Relaxed structures from a DFT study of the ligand transfer F* + AlCl(CH3)2 → CH3* + AlFCl(CH3), which hands CH3 to a top Si atom (originally bonded to 3 O and 1 F) on α-cristobalite SiO2(101) with 4.9 F per nm²

They can include metastable forms and reference structures, such as a clean host or a free molecule. Learned potentials proposed many of the starting structures, and made any amorphous part.

A slab (AlC2ClF8H14O56Si32), relaxed in r2SCAN+rVV10 with the first 40 atoms held:
114
Lattice="12.8567 0 0 -2.0524 12.6918 0 0 0 25" pbc="T T F"
H 7.08 2.814 6
H 3.353 5.987 6
H -0.375 9.16 6
H 8.755 12.333 6
H 1.73 0.184 6.474
H 10.859 3.357 6.474
H 7.132 6.53 6.474
H 3.405 9.703 6.474
O 5.86 1.102 7.332
O 2.133 4.275 7.332
O 11.262 7.448 7.332
O 7.535 10.621 7.332
Si 6.589 2.542 7.355
Si 2.862 5.715 7.355
Si -0.866 8.888 7.355
Si 8.264 12.061 7.355
Si 2.254 0.295 7.843
O 9.267 0.518 7.774
Si 11.383 3.467 7.843
O 5.539 3.691 7.774
Si 7.656 6.64 7.843
O 1.812 6.864 7.774
Si 3.929 9.813 7.843
O 10.941 10.037 7.774
O 0 2.816 7.898
O 9.129 5.989 7.898
O 5.402 9.162 7.898
O 1.675 12.335 7.898
Si 5.232 0.017 8.345
O 2.383 1.84 8.29
Si 1.505 3.19 8.345
O 11.512 5.013 8.29
Si 10.634 6.363 8.345
O 7.785 8.186 8.29
Si 6.907 9.536 8.345
O 4.058 11.358 8.29
O 7.806 2.577 8.414
O 4.078 5.75 8.414
O 0.351 8.923 8.414
O 9.481 12.096 8.414
Si 9.104 1.718 8.846
Si 5.377 4.894 8.842
Si 1.649 8.064 8.848
Si 10.779 11.237 8.845
O 10.408 2.673 8.866
O 6.682 5.847 8.866
O 2.952 9.02 8.864
O -0.775 12.194 8.866
O 5.247 0.649 9.837
O 1.526 3.826 9.829
O 10.672 6.994 9.832
O 6.939 10.156 9.836
O 8.907 1.119 10.33
O 5.178 4.299 10.326
O 1.452 7.47 10.333
O 10.581 10.639 10.33
Si 4.721 0.323 11.328
O 0.255 2.081 11.299
Si 0.98 3.524 11.315
O 9.428 5.253 11.32
Si 10.142 6.702 11.328
O 5.679 8.406 11.312
Si 6.398 9.852 11.326
O 1.945 11.573 11.293
O 5.344 10.998 11.749
Si 9.525 1.252 11.819
O 3.645 1.435 11.803
O 7.299 3.786 11.837
Si 5.823 4.43 11.804
O -0.06 4.663 11.769
Si 2.074 7.598 11.824
O 9.083 7.842 11.754
Si -1.658 10.778 11.818
O 10.997 0.592 11.876
O 3.549 6.948 11.859
O -0.188 10.116 11.875
O -1.509 12.331 12.24
Si 12.503 0.971 12.295
O 9.676 2.8 12.251
O 2.224 3.548 12.345
Si 8.798 4.145 12.301
O 5.933 5.968 12.268
Si 5.047 7.311 12.317
O 2.211 9.147 12.261
Si 1.32 10.481 12.301
O 5.941 0.371 12.38
O 11.361 6.75 12.381
O 7.616 9.903 12.382
O 8.546 0.465 12.825
Si 3.529 2.726 12.753
O 4.879 3.572 12.787
Si -0.207 5.886 12.818
O 1.098 6.816 12.831
Si 8.919 9.057 12.805
O 10.219 10.003 12.831
Si 5.192 12.213 12.801
F 12.544 1.553 13.756
F 8.8 4.71 13.767
F 5.078 7.916 13.764
F 1.348 11.088 13.752
F 8.713 8.485 14.247
F 4.982 11.643 14.243
F 3.308 2.202 14.261
F -0.442 5.314 14.255
Cl 3.2 5.216 15.079
H 0.747 2.941 16.034
H 5.813 3.037 15.966
Al 3.272 3.303 16.078
C 1.557 2.665 16.715
C 5.036 2.779 16.692
H 1.537 1.577 16.832
H 5.1 1.703 16.88
H 5.304 3.281 17.626
H 1.309 3.094 17.691

A slab (AlC2ClF8H14O56Si32), relaxed in r2SCAN+rVV10 with the first 40 atoms held:
114
Lattice="12.8567 0 0 -2.0524 12.6918 0 0 0 25" pbc="T T F"
H 7.08 2.814 6
H 3.353 5.987 6
H -0.375 9.16 6
H 8.755 12.333 6
H 1.73 0.184 6.474
H 10.859 3.357 6.474
H 7.132 6.53 6.474
H 3.405 9.703 6.474
O 5.86 1.102 7.332
O 2.133 4.275 7.332
O 11.262 7.448 7.332
O 7.535 10.621 7.332
Si 6.589 2.542 7.355
Si 2.862 5.715 7.355
Si -0.866 8.888 7.355
Si 8.264 12.061 7.355
Si 2.254 0.295 7.843
O 9.267 0.518 7.774
Si 11.383 3.467 7.843
O 5.539 3.691 7.774
Si 7.656 6.64 7.843
O 1.812 6.864 7.774
Si 3.929 9.813 7.843
O 10.941 10.037 7.774
O 0 2.816 7.898
O 9.129 5.989 7.898
O 5.402 9.162 7.898
O 1.675 12.335 7.898
Si 5.232 0.017 8.345
O 2.383 1.84 8.29
Si 1.505 3.19 8.345
O 11.512 5.013 8.29
Si 10.634 6.363 8.345
O 7.785 8.186 8.29
Si 6.907 9.536 8.345
O 4.058 11.358 8.29
O 7.806 2.577 8.414
O 4.078 5.75 8.414
O 0.351 8.923 8.414
O 9.481 12.096 8.414
Si 9.103 1.718 8.849
Si 5.379 4.895 8.839
Si 1.649 8.065 8.846
Si 10.778 11.237 8.845
O 10.408 2.672 8.864
O 6.681 5.85 8.865
O 2.953 9.019 8.865
O -0.775 12.192 8.865
O 5.259 0.646 9.834
O 1.54 3.803 9.844
O 10.662 6.984 9.837
O 6.938 10.165 9.832
O 8.895 1.128 10.334
O 5.183 4.301 10.322
O 1.445 7.471 10.331
O 10.574 10.641 10.329
Si 4.699 0.34 11.313
O 0.185 2.093 11.281
Si 0.942 3.518 11.316
O 9.36 5.269 11.318
Si 10.1 6.704 11.325
O 5.617 8.465 11.306
Si 6.372 9.895 11.319
O 1.884 11.609 11.281
O 3.649 1.502 11.732
O -0.079 4.691 11.728
O 9.058 7.866 11.731
O 5.334 11.057 11.724
Si 9.483 1.273 11.835
Si 5.789 4.473 11.811
Si 2.048 7.618 11.824
Si -1.686 10.791 11.824
O 10.95 0.598 11.91
O 7.245 3.797 11.904
O 3.519 6.96 11.894
O -0.217 10.129 11.905
O 5.93 6.023 12.229
O 2.185 9.171 12.247
O -1.544 12.348 12.235
Si 12.46 0.983 12.298
O 9.642 2.825 12.251
Si 8.755 4.164 12.328
Si 5.027 7.351 12.305
Si 1.294 10.508 12.3
O 5.884 0.366 12.394
O 2.13 3.506 12.419
O 11.313 6.742 12.39
O 7.581 9.914 12.386
Si 3.497 2.738 12.74
O 8.496 0.503 12.84
O 4.745 3.725 12.783
Si -0.238 5.895 12.796
O 1.066 6.835 12.828
Si 8.887 9.068 12.797
O 10.184 10.019 12.832
Si 5.153 12.24 12.817
F 12.531 1.576 13.753
F 8.813 4.754 13.78
F 5.066 7.918 13.769
F 1.35 11.111 13.752
F 3.386 2.146 14.233
F -0.431 5.297 14.23
F 8.685 8.479 14.232
F 4.959 11.6 14.23
Cl 6.469 2.212 15.169
H 4.465 5.042 15.323
Al 4.518 2.564 16.009
H 2.911 4.559 16.019
C 3.995 4.435 16.101
H 4.033 0.139 16.641
C 3.793 1.115 17.069
H 4.283 4.882 17.057
H 2.705 1.183 17.16
H 4.198 1.123 18.086

A slab (AlC2ClF8H14O56Si32), relaxed in r2SCAN+rVV10 with the first 40 atoms held:
114
Lattice="12.8567 0 0 -2.0524 12.6918 0 0 0 25" pbc="T T F"
H 7.08 2.814 6
H 3.353 5.987 6
H -0.375 9.16 6
H 8.755 12.333 6
H 1.73 0.184 6.474
H 10.859 3.357 6.474
H 7.132 6.53 6.474
H 3.405 9.703 6.474
O 5.86 1.102 7.332
O 2.133 4.275 7.332
O 11.262 7.448 7.332
O 7.535 10.621 7.332
Si 6.589 2.542 7.355
Si 2.862 5.715 7.355
Si -0.866 8.888 7.355
Si 8.264 12.061 7.355
Si 2.254 0.295 7.843
O 9.267 0.518 7.774
Si 11.383 3.467 7.843
O 5.539 3.691 7.774
Si 7.656 6.64 7.843
O 1.812 6.864 7.774
Si 3.929 9.813 7.843
O 10.941 10.037 7.774
O 0 2.816 7.898
O 9.129 5.989 7.898
O 5.402 9.162 7.898
O 1.675 12.335 7.898
Si 5.232 0.017 8.345
O 2.383 1.84 8.29
Si 1.505 3.19 8.345
O 11.512 5.013 8.29
Si 10.634 6.363 8.345
O 7.785 8.186 8.29
Si 6.907 9.536 8.345
O 4.058 11.358 8.29
O 7.806 2.577 8.414
O 4.078 5.75 8.414
O 0.351 8.923 8.414
O 9.481 12.096 8.414
Si 9.103 1.718 8.85
Si 5.379 4.894 8.84
Si 1.649 8.065 8.845
Si 10.778 11.237 8.845
O 10.408 2.672 8.864
O 6.681 5.848 8.865
O 2.952 9.02 8.865
O -0.775 12.192 8.865
O 5.262 0.645 9.833
O 1.539 3.805 9.844
O 10.66 6.981 9.838
O 6.937 10.169 9.831
O 8.9 1.13 10.337
O 5.178 4.303 10.324
O 1.446 7.471 10.329
O 10.572 10.64 10.328
Si 4.697 0.349 11.312
O 0.18 2.101 11.284
Si 0.94 3.525 11.315
O 9.352 5.273 11.325
Si 10.097 6.706 11.326
O 5.608 8.471 11.294
Si 6.365 9.9 11.316
O 1.869 11.624 11.285
O 3.659 1.524 11.718
O -0.078 4.702 11.724
O 9.058 7.873 11.727
O 5.327 11.06 11.722
Si 9.482 1.276 11.841
Si 5.783 4.481 11.814
Si 2.046 7.625 11.823
Si -1.691 10.795 11.823
O 10.951 0.607 11.924
O 7.236 3.799 11.906
O 3.516 6.965 11.902
O -0.224 10.129 11.907
O 5.933 6.033 12.221
O 2.185 9.181 12.237
O -1.542 12.353 12.228
Si 12.464 0.99 12.303
O 9.632 2.828 12.258
Si 8.745 4.167 12.333
Si 5.026 7.358 12.301
Si 1.288 10.513 12.299
O 5.88 0.368 12.395
O 2.126 3.513 12.42
O 11.308 6.745 12.394
O 7.571 9.914 12.386
Si 3.496 2.749 12.739
O 8.497 0.497 12.84
O 4.734 3.749 12.796
Si -0.24 5.902 12.797
O 1.059 6.849 12.828
Si 8.882 9.073 12.794
O 10.173 10.032 12.831
Si 5.149 12.241 12.818
F 12.552 1.576 13.759
F 8.798 4.758 13.785
F 5.075 7.93 13.763
F 1.344 11.107 13.755
F 3.381 2.136 14.221
F -0.426 5.299 14.23
F 8.684 8.48 14.229
F 4.95 11.6 14.229
Cl 6.506 2.213 15.11
H 4.101 4.747 15.694
Al 4.554 2.249 16.024
H 2.179 12.415 16.091
C 3.926 4.024 16.497
H 2.857 4.036 16.729
C 3.969 0.553 16.752
H 2.889 0.522 16.916
H 4.447 4.414 17.376
H 4.445 0.349 17.715

A slab (CF7H11O56Si32), relaxed in r2SCAN+rVV10 with the first 40 atoms held:
107
Lattice="12.8567 0 0 -2.0524 12.6918 0 0 0 25" pbc="T T F"
H 7.08 2.814 6
H 3.353 5.987 6
H -0.375 9.16 6
H 8.755 12.333 6
H 1.73 0.184 6.474
H 10.859 3.357 6.474
H 7.132 6.53 6.474
H 3.405 9.703 6.474
O 5.86 1.102 7.332
O 2.133 4.275 7.332
O 11.262 7.448 7.332
O 7.535 10.621 7.332
Si 6.589 2.542 7.355
Si 2.862 5.715 7.355
Si -0.866 8.888 7.355
Si 8.264 12.061 7.355
Si 2.254 0.295 7.843
O 9.267 0.518 7.774
Si 11.383 3.467 7.843
O 5.539 3.691 7.774
Si 7.656 6.64 7.843
O 1.812 6.864 7.774
Si 3.929 9.813 7.843
O 10.941 10.037 7.774
O 0 2.816 7.898
O 9.129 5.989 7.898
O 5.402 9.162 7.898
O 1.675 12.335 7.898
Si 5.232 0.017 8.345
O 2.383 1.84 8.29
Si 1.505 3.19 8.345
O 11.512 5.013 8.29
Si 10.634 6.363 8.345
O 7.785 8.186 8.29
Si 6.907 9.536 8.345
O 4.058 11.358 8.29
O 7.806 2.577 8.414
O 4.078 5.75 8.414
O 0.351 8.923 8.414
O 9.481 12.096 8.414
Si 9.104 1.72 8.844
Si 5.375 4.89 8.847
Si 1.649 8.065 8.845
Si 10.779 11.238 8.844
O 10.407 2.674 8.866
O 6.68 5.846 8.864
O 2.953 9.02 8.865
O -0.774 12.192 8.866
O 5.266 0.649 9.831
O 1.538 3.819 9.832
O 10.664 6.989 9.836
O 6.936 10.163 9.835
O 8.905 1.125 10.33
O 5.168 4.295 10.329
O 1.446 7.476 10.333
O 10.576 10.645 10.33
Si 4.691 0.382 11.315
O 0.227 2.118 11.313
Si 0.993 3.546 11.326
O 9.351 5.283 11.314
Si 10.104 6.713 11.323
O 5.638 8.447 11.314
Si 6.377 9.883 11.322
O 1.902 11.632 11.296
O 3.652 1.535 11.728
O -0.057 4.708 11.723
O 9.066 7.878 11.732
O 5.331 11.04 11.732
Si 9.503 1.282 11.823
Si 5.762 4.436 11.827
Si 2.051 7.632 11.824
Si -1.676 10.802 11.821
O 10.975 0.624 11.906
O 7.24 3.784 11.888
O 3.519 6.97 11.901
O -0.207 10.14 11.9
O 9.644 2.835 12.241
O 5.917 5.994 12.238
O 2.196 9.187 12.239
O -1.53 12.357 12.235
Si 12.487 1.001 12.303
Si 8.745 4.167 12.304
Si 5.033 7.332 12.308
Si 1.305 10.522 12.296
O 5.903 0.398 12.386
O 2.19 3.576 12.396
O 11.312 6.743 12.392
O 7.587 9.923 12.389
O 8.513 0.505 12.828
O 4.789 3.666 12.841
Si -0.228 5.905 12.791
O 1.061 6.866 12.836
Si 8.898 9.081 12.795
O 10.193 10.033 12.833
Si 5.162 12.249 12.788
Si 3.481 2.697 12.869
F 12.544 1.56 13.775
F 8.783 4.737 13.77
F 5.081 7.905 13.772
F 1.349 11.108 13.758
F -0.422 5.309 14.228
F 8.698 8.491 14.233
F 4.957 11.668 14.23
C 3.242 1.997 14.539
H 2.342 1.381 14.578
H 4.092 1.374 14.825
H 3.137 2.792 15.279
